Relaxed structures: Fm-3m AcH2(111) on Fm-3m TiN(100)

3 cells of AcH2(111) on 5 of TiN(100), with [10-1] along [001]; the film is strained by +1.4% and −2.4% in the plane and +0.4% along its normal. The learned potential PET-MAD placed the film on the substrate, for up to three pairs of terminations. DFT then relaxed up to 6 Å on each side of the interface, with the rest of the substrate held and the rest of the film rigid, and the same atoms of each slab alone.

The interface (12 Ac, 24 H, 30 N and 30 Ti atoms), relaxed in r2SCAN+rVV10:
96
Lattice="2.9929 2.9929 0 -8.9787 5.9858 0 0 0 38.4" pbc="T T F"
N -2.991 2.993 6.967
N 0.001 2.993 6.967
N -8.977 5.985 6.967
N -5.984 5.985 6.967
N -2.992 5.985 6.967
Ti -1.496 1.494 7.15
Ti -4.489 4.487 7.15
Ti -1.496 4.487 7.15
Ti -7.482 7.48 7.15
Ti -4.489 7.48 7.15
N -1.497 1.495 9.13
N -4.49 4.488 9.13
N -1.497 4.488 9.13
N -7.482 7.48 9.13
N -4.49 7.48 9.13
Ti -2.995 2.991 9.151
Ti -0.002 2.991 9.151
Ti 2.991 2.991 9.151
Ti -5.988 5.984 9.151
Ti -2.995 5.984 9.151
Ti -1.499 1.496 11.231
Ti 1.494 1.496 11.231
Ti -4.492 4.489 11.231
Ti -1.499 4.489 11.231
Ti -4.492 7.482 11.231
N -2.993 2.992 11.26
N 0 2.992 11.26
N 2.992 2.992 11.26
N -5.986 5.984 11.26
N -2.993 5.984 11.26
N -1.497 1.495 13.322
N -4.496 4.494 13.338
N -1.499 4.489 13.308
Ti -2.998 2.995 13.357
Ti 0.004 2.987 13.369
Ti -5.989 5.986 13.404
Ti -2.999 5.989 13.384
N -7.48 7.478 13.355
N -4.494 7.484 13.367
Ti -5.986 8.976 13.4
Ti -1.472 1.469 15.413
N -2.996 2.993 15.415
N -0.002 2.992 15.442
Ti -1.522 4.513 15.392
Ti -4.511 4.507 15.473
N -5.99 5.989 15.545
N -3.006 5.996 15.469
Ti -7.473 7.471 15.507
Ti -4.494 7.486 15.523
N -5.98 8.969 15.502
Ti -2.971 2.968 17.348
Ti -0.05 3.037 17.386
N -1.49 4.478 17.549
Ti -2.947 5.94 17.534
Ti -0.041 0.04 17.565
N -1.525 1.521 17.646
Ti -5.98 5.98 17.568
N 1.448 1.542 17.703
N -4.443 4.443 17.654
N -4.485 7.477 17.744
H -2.821 5.817 19.436
H -0.069 0.078 19.605
Ac 0.669 2.339 20.483
Ac -3.51 3.521 20.471
H -1.08 4.085 20.453
Ac -4.384 7.381 20.5
H -1.72 1.733 21.313
H -6.707 6.716 21.387
H -2.732 5.735 21.531
H 0.569 2.431 23.012
H -3.369 3.376 23.012
H -4.394 7.393 23.091
Ac -1.696 1.703 23.933
Ac -2.714 5.715 23.949
Ac -6.706 6.715 23.903
H -0.013 0.016 24.802
H -1.01 4.007 24.802
H -5.001 5.005 24.802
H -1.706 1.71 26.493
H -2.704 5.701 26.493
H -6.695 6.699 26.493
Ac -0.016 0.023 27.306
Ac -1.014 4.014 27.306
Ac -5.005 5.011 27.306
H 0.669 2.336 28.193
H -3.322 3.334 28.193
H -4.319 7.324 28.193
H -0.024 0.022 29.854
H -1.021 4.012 29.854
H -5.012 5.01 29.854
Ac 0.668 2.33 30.678
Ac -3.323 3.328 30.678
Ac -4.321 7.318 30.678
H -1.648 1.656 31.451
H -2.646 5.647 31.451
H -6.636 6.644 31.451

The strained slab of Fm-3m AcH2(111) alone (12 Ac and 24 H atoms), relaxed in r2SCAN+rVV10:
36
Lattice="2.9929 2.9929 0 -8.9787 5.9858 0 0 0 25.6" pbc="T T F"
H -0.063 0.078 6.811
H -1.061 4.068 6.811
H -5.051 5.066 6.811
Ac 0.622 2.386 7.773
Ac -3.368 3.383 7.773
Ac -4.366 7.374 7.773
H -1.682 1.697 8.52
H -2.68 5.687 8.52
H -6.67 6.685 8.52
H 0.644 2.36 10.208
H -3.347 3.357 10.208
H -4.344 7.348 10.208
Ac -1.663 1.672 11.078
Ac -2.661 5.663 11.078
Ac -6.651 6.661 11.078
H -0.969 3.97 11.959
H -4.959 4.967 11.959
H -5.957 8.958 11.959
H -1.665 1.673 13.649
H -2.662 5.664 13.649
H -6.653 6.661 13.649
Ac -0.972 3.977 14.463
Ac -4.963 4.974 14.463
Ac -8.953 5.972 14.463
H 0.71 2.299 15.35
H -3.28 3.296 15.35
H -4.278 7.287 15.35
H -0.98 3.975 17.01
H -4.97 4.973 17.01
H -5.968 8.963 17.01
Ac 0.709 2.292 17.835
Ac -3.281 3.29 17.835
Ac -4.279 7.281 17.835
H -1.606 1.619 18.607
H -2.604 5.609 18.607
H -6.595 6.607 18.607
